Relaxed crystal structures

SrAl2SiO3N2 (P212121), relaxed in HSE06:
{"group": "P2_12_12_1", "cell": {"a": 4.934, "b": 8.059, "c": 11.331}, "sites": [["Sr", "4a", 0.0141, 0.04, 0.1634], ["Al", "4a", 0.0026, 0.1638, 0.8386], ["Al", "4a", 0.0143, 0.4713, 0.0426], ["Si", "4a", 0.0027, 0.298, 0.5748], ["O", "4a", 0.0471, 0.3474, 0.9166], ["O", "4a", 0.124, 0.208, 0.6955], ["O", "4a", 0.1512, 0.3684, 0.1674], ["N", "4a", 0.1683, 0.9812, 0.9052], ["N", "4a", 0.2097, 0.657, 0.9929]]}

Al4CO4 (Cmc21), relaxed in HSE06:
{"group": "Cmc2_1", "cell": {"a": 5.734, "b": 8.552, "c": 9.095}, "sites": [["Al", "4a", 0, 0.0625, 0], ["Al", "4a", 0, 0.3986, 0.0802], ["Al", "8b", 0.2287, 0.3368, 0.7907], ["C", "4a", 0, 0.1954, 0.1749], ["O", "4a", 0, 0.1968, 0.8457], ["O", "4a", 0, 0.4424, 0.7011], ["O", "8b", 0.2446, 0.0646, 0.4662]]}

Mg2Al2S5 (P-3m1), relaxed in HSE06:
{"group": "P-3m1", "cell": {"a": 3.688, "c": 15.986}, "sites": [["Mg", "2d", "1/3", "2/3", 0.0944], ["Al", "2d", "1/3", "2/3", 0.6854], ["S", "1a", 0, 0, 0], ["S", "2d", "1/3", "2/3", 0.3743], ["S", "2d", "1/3", "2/3", 0.8203]]}

Sr6Y2Al4O15 (C2), relaxed in HSE06:
{"group": "C2", "cell": {"a": 17.59, "b": 5.739, "c": 7.684, "beta": 90.71}, "sites": [["Sr", "2a", 0, 0, 0], ["Sr", "2b", 0, 0.9298, 0.5], ["Sr", "4c", 0.158, 0.5606, 0.9658], ["Sr", "4c", 0.1723, 0.5366, 0.5035], ["Y", "4c", 0.1576, 0.0341, 0.2461], ["Al", "4c", 0.0137, 0.4953, 0.227], ["Al", "4c", 0.1917, 0.0467, 0.7565], ["O", "2a", 0, 0.4959, 0], ["O", "4c", 0.0444, 0.2114, 0.2723], ["O", "4c", 0.0698, 0.6058, 0.6899], ["O", "4c", 0.0884, 0.6998, 0.2583], ["O", "4c", 0.1371, 0.0223, 0.9471], ["O", "4c", 0.1605, 0.0323, 0.537], ["O", "4c", 0.2387, 0.3176, 0.7674], ["O", "4c", 0.2374, 0.3277, 0.2253]]}
